Relaxed crystal structures

KSb3S5 (P21/c), relaxed in r2SCAN+rVV10:
{"group": "P2_1/c", "cell": {"a": 7.44, "b": 15.604, "c": 8.952, "beta": 113.9}, "sites": [["K", "4e", 0.0079, 0.2334, 0.0256], ["Sb", "4e", -0.0032, 0.0042, 0.2821], ["Sb", "4e", 0.4704, 0.5959, 0.1095], ["Sb", "4e", 0.4852, 0.1333, 0.9283], ["S", "4e", 0.2152, 0.0618, 0.6038], ["S", "4e", 0.2131, 0.6274, 0.8352], ["S", "4e", 0.2449, 0.0596, 0.0035], ["S", "4e", 0.2971, 0.6595, 0.2639], ["S", "4e", 0.3215, 0.2255, 0.3851]]}

Zr3SeS5 (Cm), relaxed in r2SCAN+rVV10:
{"group": "Cm", "cell": {"a": 6.433, "b": 11.06, "c": 5.737, "beta": 91.11}, "sites": [["Zr", "2a", 0, 0, 0.5], ["Zr", "4b", 0.0164, 0.3305, -0.0105], ["Se", "2a", 0.3535, 0, 0.2584], ["S", "4b", 0.3474, 0.3311, 0.2425], ["S", "2a", 0.6718, 0, 0.7425], ["S", "4b", 0.6816, 0.3324, 0.7421]]}

Zr3SeS5 (P31m), relaxed in r2SCAN+rVV10:
{"group": "P31m", "cell": {"a": 6.396, "c": 5.939}, "sites": [["Zr", "3c", 0.3365, 0, 0], ["Se", "1a", 0, 0, 0.272], ["S", "2b", "1/3", "2/3", 0.2431], ["S", "3c", 0.6689, 0, 0.76]]}

Zr3SeS5 (Pmn21), relaxed in r2SCAN+rVV10:
{"group": "Pmn2_1", "cell": {"a": 3.705, "b": 5.948, "c": 19.066}, "sites": [["Zr", "2a", 0, 0.7477, 0.001], ["Zr", "2a", 0, 0.2368, 0.3308], ["Zr", "2a", 0, 0.2625, 0.6682], ["S", "2a", 0, 0.9803, 0.1146], ["Se", "2a", 0, 0.9769, 0.4457], ["S", "2a", 0, -0.0018, 0.7771], ["S", "2a", 0, 0.5235, 0.8864], ["S", "2a", 0, 0.5014, 0.2221], ["S", "2a", 0, 0.4928, 0.5548]]}

Ba3ZrS5 (P4/mmm), relaxed in r2SCAN+rVV10:
{"group": "P4/mmm", "cell": {"a": 4.877, "c": 11.169}, "sites": [["Zr", "1a", 0, 0, 0], ["S", "2f", 0, 0.5, 0], ["S", "2g", 0, 0, 0.2313], ["Ba", "2h", 0.5, 0.5, 0.21], ["Ba", "1b", 0, 0, 0.5], ["S", "1d", 0.5, 0.5, 0.5]]}

Zr3AsS5 (C2/m), relaxed in r2SCAN+rVV10:
{"group": "I2/m", "cell": {"a": 6.449, "b": 11.143, "c": 11.636, "beta": 98.35}, "sites": [["Zr", "4i", 0.5013, 0, 0.2349], ["Zr", "8j", -0.0032, 0.1699, 0.2506], ["As", "4i", 0.108, 0, 0.0946], ["S", "8j", 0.14, 0.3438, 0.1355], ["S", "8j", 0.6407, 0.1712, 0.1227], ["S", "4i", 0.1435, 0, 0.6342]]}

Hf3TeS5 (P31m), relaxed in r2SCAN+rVV10:
{"group": "P31m", "cell": {"a": 6.381, "c": 6.237}, "sites": [["Hf", "3c", 0.3408, 0, 0], ["Te", "1a", 0, 0, 0.3018], ["S", "2b", "1/3", "2/3", 0.2293], ["S", "3c", 0.6718, 0, 0.7765]]}

Ti3SeS5 (Pmn21), relaxed in r2SCAN+rVV10:
{"group": "Pmn2_1", "cell": {"a": 3.432, "b": 5.753, "c": 17.93}, "sites": [["Ti", "2a", 0, 0.7471, 0.001], ["Ti", "2a", 0, 0.2381, 0.3325], ["Ti", "2a", 0, 0.2622, 0.6651], ["S", "2a", 0, 0.9847, 0.1126], ["Se", "2a", 0, 0.9761, 0.4452], ["S", "2a", 0, -0.0185, 0.7741], ["S", "2a", 0, 0.5203, 0.888], ["S", "2a", 0, 0.5185, 0.2244], ["S", "2a", 0, 0.494, 0.5546]]}

Zr3SeS5 (Pnma), relaxed in r2SCAN+rVV10:
{"group": "Pnma", "cell": {"a": 38.273, "b": 3.698, "c": 5.942}, "sites": [["Zr", "4c", 0.0414, 0.25, -0.0031], ["Zr", "4c", 0.2094, 0.25, -0.0122], ["Zr", "4c", 0.8754, 0.25, -0.0005], ["Se", "4c", 0.1525, 0.25, 0.7257], ["S", "4c", 0.0973, 0.25, 0.2391], ["S", "4c", 0.2632, 0.25, 0.2555], ["S", "4c", 0.9311, 0.25, 0.2437], ["S", "4c", 0.9859, 0.25, 0.7578], ["S", "4c", 0.8186, 0.25, 0.7729]]}
